Relaxed structures from a DFT study of SiFI2 adsorbed on Si-terminated MnP-type RhSi(011) (axes b < a < c)

They can include metastable forms and reference structures, such as a clean host or a free molecule. Learned potentials proposed many of the starting structures, and made any amorphous part.

A slab (FI2Rh48Si49), relaxed in rev-vdW-DF2 with the first 48 atoms held:
100
Lattice="13.2151 0 0 -5.5688 11.9845 0 0 0 22.5" pbc="T T F"
Si 12.645 1.027 6
Si 5.431 1.414 6
Si 7.949 4.023 6
Si 0.735 4.41 6
Si 3.253 7.019 6
Si 9.255 7.406 6
Si -1.443 10.016 6
Si 4.559 10.403 6
Rh 10.353 0.718 6.726
Rh 1.421 2.201 6.726
Rh 5.657 3.714 6.726
Rh 9.94 5.197 6.726
Rh 0.961 6.71 6.726
Rh 5.244 8.194 6.726
Rh -3.735 9.707 6.726
Rh 0.548 11.19 6.726
Rh 3.475 0.243 6.992
Rh 7.711 1.756 6.992
Rh -1.221 3.239 6.992
Rh 3.015 4.752 6.992
Rh 7.298 6.235 6.992
Rh -1.681 7.748 6.992
Rh 2.602 9.231 6.992
Rh 6.838 10.744 6.992
Si 3.701 2.543 7.718
Si 9.702 2.93 7.718
Si -0.995 5.539 7.718
Si 5.006 5.926 7.718
Si 7.524 8.535 7.718
Si 0.31 8.922 7.718
Si 2.828 11.531 7.718
Si -4.386 11.918 7.718
Si 0.161 2.173 8.795
Si 6.162 2.559 8.795
Si 8.68 5.169 8.795
Si 1.466 5.556 8.795
Si 3.984 8.165 8.795
Si -3.23 8.552 8.795
Si -0.712 11.161 8.795
Si 5.289 11.548 8.795
Rh 6.848 0.35 9.521
Rh 11.084 1.863 9.521
Rh 2.152 3.346 9.521
Rh 6.388 4.859 9.521
Rh -2.544 6.343 9.521
Rh 1.692 7.856 9.521
Rh 5.975 9.339 9.521
Rh -3.004 10.852 9.521
Rh 4.224 1.397 9.732
Rh 8.434 2.923 9.731
Rh -0.471 4.391 9.733
Rh 8.051 7.391 9.717
Rh -0.954 8.908 9.724
Rh 7.569 11.905 9.74
Rh 3.763 5.938 9.769
Rh 3.336 10.377 9.758
Si 5.773 7.085 10.45
Si 9.119 0.719 10.471
Si 1.934 1.082 10.487
Si 4.418 3.712 10.512
Si 10.445 4.079 10.478
Si -0.282 6.703 10.469
Si 8.254 9.695 10.491
Si 1.031 10.079 10.468
Si 2.265 6.737 11.62
Si 4.764 9.447 11.62
Si 5.614 0.444 11.665
Si 11.71 0.785 11.669
Si 0.935 3.439 11.668
Si 6.945 3.806 11.698
Si 9.413 6.45 11.659
Si -2.373 9.774 11.668
Rh 7.104 6.173 12.209
Rh 3.321 0.152 12.266
Rh 7.701 1.576 12.257
Rh -1.389 3.161 12.258
Rh 3.008 4.548 12.301
Rh -1.699 7.553 12.252
Rh 2.489 9.09 12.347
Rh 6.826 10.548 12.284
Rh 0.717 1.152 12.501
Rh 5.008 2.614 12.483
Rh 9.207 4.157 12.482
Rh 0.298 5.611 12.459
Rh 8.834 8.629 12.507
Rh -0.126 10.114 12.513
Rh 4.132 11.613 12.472
Rh 4.477 7.094 12.592
Si 9.928 1.945 13.021
Si -2.015 5.333 13.043
Si 6.533 8.301 13.044
Si -4.15 10.928 13.046
Si 1.833 11.338 13.05
Si 2.711 2.335 13.081
Si 0.494 7.896 13.151
Si 5.234 4.917 13.314
Si 3.365 8.175 14.293
F 4.052 9.045 15.464
I 5.731 4.452 15.723
I 1.374 7.177 15.727

A slab (FI2Rh48Si49), relaxed in rev-vdW-DF2 with the first 48 atoms held:
100
Lattice="13.2151 0 0 -5.5688 11.9845 0 0 0 22.5" pbc="T T F"
Si 12.645 1.027 6
Si 5.431 1.414 6
Si 7.949 4.023 6
Si 0.735 4.41 6
Si 3.253 7.019 6
Si 9.255 7.406 6
Si -1.443 10.016 6
Si 4.559 10.403 6
Rh 10.353 0.718 6.726
Rh 1.421 2.201 6.726
Rh 5.657 3.714 6.726
Rh 9.94 5.197 6.726
Rh 0.961 6.71 6.726
Rh 5.244 8.194 6.726
Rh -3.735 9.707 6.726
Rh 0.548 11.19 6.726
Rh 3.475 0.243 6.992
Rh 7.711 1.756 6.992
Rh -1.221 3.239 6.992
Rh 3.015 4.752 6.992
Rh 7.298 6.235 6.992
Rh -1.681 7.748 6.992
Rh 2.602 9.231 6.992
Rh 6.838 10.744 6.992
Si 3.701 2.543 7.718
Si 9.702 2.93 7.718
Si -0.995 5.539 7.718
Si 5.006 5.926 7.718
Si 7.524 8.535 7.718
Si 0.31 8.922 7.718
Si 2.828 11.531 7.718
Si -4.386 11.918 7.718
Si 0.161 2.173 8.795
Si 6.162 2.559 8.795
Si 8.68 5.169 8.795
Si 1.466 5.556 8.795
Si 3.984 8.165 8.795
Si -3.23 8.552 8.795
Si -0.712 11.161 8.795
Si 5.289 11.548 8.795
Rh 6.848 0.35 9.521
Rh 11.084 1.863 9.521
Rh 2.152 3.346 9.521
Rh 6.388 4.859 9.521
Rh -2.544 6.343 9.521
Rh 1.692 7.856 9.521
Rh 5.975 9.339 9.521
Rh -3.004 10.852 9.521
Rh 4.213 1.403 9.735
Rh 8.441 2.917 9.724
Rh 3.748 5.915 9.733
Rh 8.042 7.389 9.736
Rh -0.949 8.903 9.735
Rh 3.354 10.389 9.744
Rh 7.569 11.901 9.731
Rh -0.477 4.392 9.78
Si 9.121 0.712 10.465
Si 1.892 1.091 10.52
Si 4.439 3.707 10.489
Si 10.427 4.094 10.464
Si -0.258 6.7 10.518
Si 5.755 7.077 10.493
Si 8.255 9.692 10.486
Si 1.054 10.072 10.485
Si 11.739 0.794 11.621
Si 0.966 3.481 11.614
Si 9.448 6.484 11.647
Si -2.372 9.789 11.646
Si 5.599 0.473 11.652
Si 7.031 3.818 11.655
Si 2.33 6.809 11.656
Si 4.761 9.454 11.664
Rh 3.281 0.195 12.248
Rh 7.703 1.589 12.245
Rh 3.045 4.599 12.279
Rh 7.167 6.179 12.286
Rh -1.666 7.591 12.29
Rh 2.451 9.173 12.284
Rh 6.864 10.601 12.267
Rh -1.324 3.116 12.375
Rh 5.041 2.66 12.516
Rh 9.275 4.162 12.508
Rh 4.559 7.17 12.52
Rh 8.846 8.651 12.524
Rh -0.159 10.174 12.507
Rh 4.154 11.64 12.481
Rh 0.336 5.626 12.587
Rh 0.722 1.252 12.775
Si 9.894 1.943 13.018
Si 0.554 7.971 13.044
Si -4.12 10.939 13.049
Si 1.839 11.351 13.035
Si 2.787 2.36 13.064
Si 5.281 4.962 13.062
Si -2.012 5.399 13.053
Si 6.547 8.357 13.069
Si -0.507 2.699 14.508
I 1.022 4.611 15.313
F 11.513 2.907 15.598
I 0.344 0.539 15.747

A slab (FI2Rh48Si49), relaxed in rev-vdW-DF2 with the first 48 atoms held:
100
Lattice="13.2151 0 0 -5.5688 11.9845 0 0 0 22.5" pbc="T T F"
Si 12.645 1.027 6
Si 5.431 1.414 6
Si 7.949 4.023 6
Si 0.735 4.41 6
Si 3.253 7.019 6
Si 9.255 7.406 6
Si -1.443 10.016 6
Si 4.559 10.403 6
Rh 10.353 0.718 6.726
Rh 1.421 2.201 6.726
Rh 5.657 3.714 6.726
Rh 9.94 5.197 6.726
Rh 0.961 6.71 6.726
Rh 5.244 8.194 6.726
Rh -3.735 9.707 6.726
Rh 0.548 11.19 6.726
Rh 3.475 0.243 6.992
Rh 7.711 1.756 6.992
Rh -1.221 3.239 6.992
Rh 3.015 4.752 6.992
Rh 7.298 6.235 6.992
Rh -1.681 7.748 6.992
Rh 2.602 9.231 6.992
Rh 6.838 10.744 6.992
Si 3.701 2.543 7.718
Si 9.702 2.93 7.718
Si -0.995 5.539 7.718
Si 5.006 5.926 7.718
Si 7.524 8.535 7.718
Si 0.31 8.922 7.718
Si 2.828 11.531 7.718
Si -4.386 11.918 7.718
Si 0.161 2.173 8.795
Si 6.162 2.559 8.795
Si 8.68 5.169 8.795
Si 1.466 5.556 8.795
Si 3.984 8.165 8.795
Si -3.23 8.552 8.795
Si -0.712 11.161 8.795
Si 5.289 11.548 8.795
Rh 6.848 0.35 9.521
Rh 11.084 1.863 9.521
Rh 2.152 3.346 9.521
Rh 6.388 4.859 9.521
Rh -2.544 6.343 9.521
Rh 1.692 7.856 9.521
Rh 5.975 9.339 9.521
Rh -3.004 10.852 9.521
Rh 4.225 1.395 9.732
Rh -0.468 4.394 9.718
Rh 3.742 5.912 9.724
Rh -0.95 8.909 9.74
Rh 3.352 10.385 9.733
Rh 7.561 11.912 9.731
Rh 8.459 2.942 9.769
Rh 8.031 7.381 9.758
Si 10.469 4.088 10.45
Si 9.114 0.716 10.513
Si 1.925 1.083 10.478
Si 4.414 3.707 10.47
Si -0.265 6.699 10.491
Si 5.727 7.082 10.469
Si 8.246 9.707 10.47
Si 1.061 10.07 10.486
Si 6.961 3.741 11.62
Si 9.46 6.45 11.62
Si 5.631 0.442 11.668
Si 11.641 0.81 11.699
Si 0.894 3.454 11.659
Si 2.323 6.778 11.668
Si 4.741 9.433 11.666
Si -2.378 9.774 11.669
Rh -1.415 3.177 12.209
Rh 3.307 0.165 12.258
Rh 7.704 1.552 12.302
Rh 2.997 4.556 12.252
Rh 7.186 6.094 12.348
Rh -1.694 7.552 12.284
Rh 2.448 9.14 12.266
Rh 6.829 10.565 12.256
Rh 0.688 1.161 12.482
Rh 4.994 2.614 12.459
Rh 0.315 5.633 12.507
Rh 4.57 7.118 12.514
Rh 8.828 8.617 12.471
Rh -0.155 10.14 12.501
Rh 4.135 11.603 12.484
Rh 9.173 4.097 12.592
Si 2.682 2.337 13.043
Si -1.986 5.304 13.045
Si 0.546 7.931 13.046
Si -4.159 10.933 13.021
Si 6.529 8.342 13.05
Si 1.839 11.323 13.081
Si 5.19 4.9 13.152
Si 9.929 1.921 13.315
Si 8.062 5.178 14.295
F 8.755 6.046 15.464
I 10.426 1.464 15.726
I 6.079 4.182 15.729

A slab (FI2Rh48Si49), relaxed in rev-vdW-DF2 with the first 48 atoms held:
100
Lattice="13.2151 0 0 -5.5688 11.9845 0 0 0 22.5" pbc="T T F"
Si 12.645 1.027 6
Si 5.431 1.414 6
Si 7.949 4.023 6
Si 0.735 4.41 6
Si 3.253 7.019 6
Si 9.255 7.406 6
Si -1.443 10.016 6
Si 4.559 10.403 6
Rh 10.353 0.718 6.726
Rh 1.421 2.201 6.726
Rh 5.657 3.714 6.726
Rh 9.94 5.197 6.726
Rh 0.961 6.71 6.726
Rh 5.244 8.194 6.726
Rh -3.735 9.707 6.726
Rh 0.548 11.19 6.726
Rh 3.475 0.243 6.992
Rh 7.711 1.756 6.992
Rh -1.221 3.239 6.992
Rh 3.015 4.752 6.992
Rh 7.298 6.235 6.992
Rh -1.681 7.748 6.992
Rh 2.602 9.231 6.992
Rh 6.838 10.744 6.992
Si 3.701 2.543 7.718
Si 9.702 2.93 7.718
Si -0.995 5.539 7.718
Si 5.006 5.926 7.718
Si 7.524 8.535 7.718
Si 0.31 8.922 7.718
Si 2.828 11.531 7.718
Si -4.386 11.918 7.718
Si 0.161 2.173 8.795
Si 6.162 2.559 8.795
Si 8.68 5.169 8.795
Si 1.466 5.556 8.795
Si 3.984 8.165 8.795
Si -3.23 8.552 8.795
Si -0.712 11.161 8.795
Si 5.289 11.548 8.795
Rh 6.848 0.35 9.521
Rh 11.084 1.863 9.521
Rh 2.152 3.346 9.521
Rh 6.388 4.859 9.521
Rh -2.544 6.343 9.521
Rh 1.692 7.856 9.521
Rh 5.975 9.339 9.521
Rh -3.004 10.852 9.521
Rh 4.213 1.403 9.735
Rh 8.44 2.917 9.724
Rh 3.748 5.915 9.733
Rh 8.042 7.389 9.736
Rh -0.949 8.903 9.735
Rh 3.354 10.389 9.744
Rh 7.569 11.901 9.732
Rh -0.477 4.392 9.78
Si 9.121 0.712 10.465
Si 1.893 1.091 10.52
Si 4.439 3.707 10.489
Si 10.427 4.094 10.464
Si -0.258 6.7 10.518
Si 5.755 7.077 10.493
Si 8.255 9.692 10.485
Si 1.054 10.072 10.485
Si 11.738 0.793 11.621
Si 0.966 3.481 11.613
Si 9.448 6.484 11.647
Si -2.372 9.789 11.646
Si 5.599 0.473 11.652
Si 7.03 3.817 11.655
Si 2.33 6.809 11.656
Si 4.76 9.454 11.664
Rh 3.281 0.194 12.248
Rh 7.702 1.589 12.245
Rh 3.045 4.598 12.279
Rh 7.167 6.178 12.286
Rh -1.666 7.591 12.29
Rh 2.451 9.172 12.283
Rh 6.863 10.6 12.267
Rh -1.324 3.116 12.374
Rh 5.04 2.66 12.516
Rh 9.275 4.162 12.508
Rh 4.558 7.17 12.52
Rh 8.846 8.65 12.524
Rh -0.159 10.174 12.507
Rh 4.154 11.64 12.482
Rh 0.337 5.626 12.587
Rh 0.721 1.251 12.772
Si 9.893 1.942 13.018
Si 0.554 7.971 13.044
Si -4.121 10.938 13.048
Si 1.839 11.351 13.035
Si 2.786 2.36 13.063
Si 5.28 4.961 13.062
Si -2.012 5.399 13.053
Si 6.547 8.356 13.068
Si -0.509 2.699 14.508
I 1.023 4.609 15.312
F 11.508 2.911 15.597
I 0.338 0.542 15.753

A slab (FI2Rh48Si49), relaxed in rev-vdW-DF2 with the first 48 atoms held:
100
Lattice="13.2151 0 0 -5.5688 11.9845 0 0 0 22.5" pbc="T T F"
Si 12.645 1.027 6
Si 5.431 1.414 6
Si 7.949 4.023 6
Si 0.735 4.41 6
Si 3.253 7.019 6
Si 9.255 7.406 6
Si -1.443 10.016 6
Si 4.559 10.403 6
Rh 10.353 0.718 6.726
Rh 1.421 2.201 6.726
Rh 5.657 3.714 6.726
Rh 9.94 5.197 6.726
Rh 0.961 6.71 6.726
Rh 5.244 8.194 6.726
Rh -3.735 9.707 6.726
Rh 0.548 11.19 6.726
Rh 3.475 0.243 6.992
Rh 7.711 1.756 6.992
Rh -1.221 3.239 6.992
Rh 3.015 4.752 6.992
Rh 7.298 6.235 6.992
Rh -1.681 7.748 6.992
Rh 2.602 9.231 6.992
Rh 6.838 10.744 6.992
Si 3.701 2.543 7.718
Si 9.702 2.93 7.718
Si -0.995 5.539 7.718
Si 5.006 5.926 7.718
Si 7.524 8.535 7.718
Si 0.31 8.922 7.718
Si 2.828 11.531 7.718
Si -4.386 11.918 7.718
Si 0.161 2.173 8.795
Si 6.162 2.559 8.795
Si 8.68 5.169 8.795
Si 1.466 5.556 8.795
Si 3.984 8.165 8.795
Si -3.23 8.552 8.795
Si -0.712 11.161 8.795
Si 5.289 11.548 8.795
Rh 6.848 0.35 9.521
Rh 11.084 1.863 9.521
Rh 2.152 3.346 9.521
Rh 6.388 4.859 9.521
Rh -2.544 6.343 9.521
Rh 1.692 7.856 9.521
Rh 5.975 9.339 9.521
Rh -3.004 10.852 9.521
Rh -0.471 4.386 9.717
Rh 3.747 5.921 9.728
Rh 8.045 7.387 9.739
Rh -0.951 8.913 9.733
Rh 3.347 10.38 9.724
Rh 7.57 11.916 9.734
Rh 4.234 1.422 9.775
Rh 8.441 2.903 9.752
Si 9.15 0.696 10.48
Si 1.93 1.075 10.501
Si 4.433 3.726 10.454
Si 10.458 4.073 10.478
Si -0.268 6.694 10.483
Si 5.754 7.078 10.489
Si 8.247 9.703 10.475
Si 1.064 10.061 10.474
Si 5.608 0.411 11.626
Si 7.016 3.81 11.616
Si 11.653 0.822 11.694
Si 0.92 3.445 11.66
Si 9.441 6.446 11.676
Si 2.314 6.765 11.666
Si 4.726 9.454 11.665
Si -2.399 9.776 11.663
Rh -1.373 3.177 12.236
Rh 3.04 4.54 12.238
Rh 6.818 10.579 12.245
Rh 3.304 0.152 12.296
Rh 7.658 1.602 12.347
Rh 7.135 6.15 12.282
Rh -1.681 7.561 12.266
Rh 2.43 9.133 12.255
Rh 0.7 1.16 12.51
Rh 9.231 4.138 12.475
Rh 0.327 5.621 12.496
Rh 4.539 7.152 12.506
Rh 8.821 8.627 12.488
Rh -0.167 10.137 12.469
Rh 4.101 11.629 12.489
Rh 5.015 2.575 12.623
Si 5.237 4.943 13.039
Si 6.527 8.343 13.038
Si -4.168 10.928 13.048
Si 2.69 2.321 13.088
Si -1.988 5.317 13.056
Si 0.55 7.922 13.052
Si 1.834 11.277 13.146
Si 9.96 1.947 13.261
Si 6.519 2.037 14.306
F 6.966 3.058 15.469
I 10.458 1.56 15.685
I 0.842 11.819 15.747

A slab (FI2Rh48Si49), relaxed in rev-vdW-DF2 with the first 48 atoms held:
100
Lattice="13.2151 0 0 -5.5688 11.9845 0 0 0 22.5" pbc="T T F"
Si 12.645 1.027 6
Si 5.431 1.414 6
Si 7.949 4.023 6
Si 0.735 4.41 6
Si 3.253 7.019 6
Si 9.255 7.406 6
Si -1.443 10.016 6
Si 4.559 10.403 6
Rh 10.353 0.718 6.726
Rh 1.421 2.201 6.726
Rh 5.657 3.714 6.726
Rh 9.94 5.197 6.726
Rh 0.961 6.71 6.726
Rh 5.244 8.194 6.726
Rh -3.735 9.707 6.726
Rh 0.548 11.19 6.726
Rh 3.475 0.243 6.992
Rh 7.711 1.756 6.992
Rh -1.221 3.239 6.992
Rh 3.015 4.752 6.992
Rh 7.298 6.235 6.992
Rh -1.681 7.748 6.992
Rh 2.602 9.231 6.992
Rh 6.838 10.744 6.992
Si 3.701 2.543 7.718
Si 9.702 2.93 7.718
Si -0.995 5.539 7.718
Si 5.006 5.926 7.718
Si 7.524 8.535 7.718
Si 0.31 8.922 7.718
Si 2.828 11.531 7.718
Si -4.386 11.918 7.718
Si 0.161 2.173 8.795
Si 6.162 2.559 8.795
Si 8.68 5.169 8.795
Si 1.466 5.556 8.795
Si 3.984 8.165 8.795
Si -3.23 8.552 8.795
Si -0.712 11.161 8.795
Si 5.289 11.548 8.795
Rh 6.848 0.35 9.521
Rh 11.084 1.863 9.521
Rh 2.152 3.346 9.521
Rh 6.388 4.859 9.521
Rh -2.544 6.343 9.521
Rh 1.692 7.856 9.521
Rh 5.975 9.339 9.521
Rh -3.004 10.852 9.521
Rh 4.225 1.398 9.733
Rh 8.438 2.92 9.732
Rh -0.472 4.39 9.73
Rh 8.053 7.391 9.723
Rh -0.95 8.913 9.729
Rh 3.344 10.38 9.727
Rh 7.568 11.907 9.736
Rh 3.756 5.938 9.76
Si 9.123 0.708 10.479
Si 1.93 1.086 10.483
Si 4.42 3.707 10.509
Si 10.443 4.079 10.481
Si -0.279 6.704 10.474
Si 5.77 7.082 10.45
Si 8.254 9.697 10.48
Si 1.055 10.068 10.496
Si 2.261 6.767 11.635
Si 4.738 9.443 11.638
Si 5.616 0.452 11.669
Si 11.706 0.788 11.666
Si 0.93 3.442 11.659
Si 6.973 3.788 11.685
Si 9.42 6.447 11.659
Si -2.375 9.773 11.665
Rh 7.099 6.156 12.221
Rh 3.314 0.165 12.26
Rh 7.706 1.572 12.265
Rh -1.389 3.165 12.258
Rh 3.009 4.552 12.285
Rh -1.685 7.553 12.26
Rh 2.451 9.141 12.275
Rh 6.829 10.55 12.268
Rh 0.714 1.16 12.499
Rh 5.015 2.631 12.512
Rh 9.215 4.161 12.495
Rh 0.308 5.611 12.462
Rh 8.839 8.627 12.495
Rh -0.154 10.135 12.516
Rh 4.142 11.621 12.49
Rh 4.461 7.119 12.554
Si 9.933 1.947 13.034
Si -2.001 5.338 13.049
Si 6.538 8.307 13.011
Si -4.154 10.933 13.035
Si 2.707 2.342 13.077
Si 0.534 7.92 13.135
Si 1.843 11.317 13.052
Si 5.242 4.928 13.231
Si 3.774 7.36 14.704
I 1.343 7.029 15.707
F 4.263 8.509 15.729
I 5.036 5.212 15.953
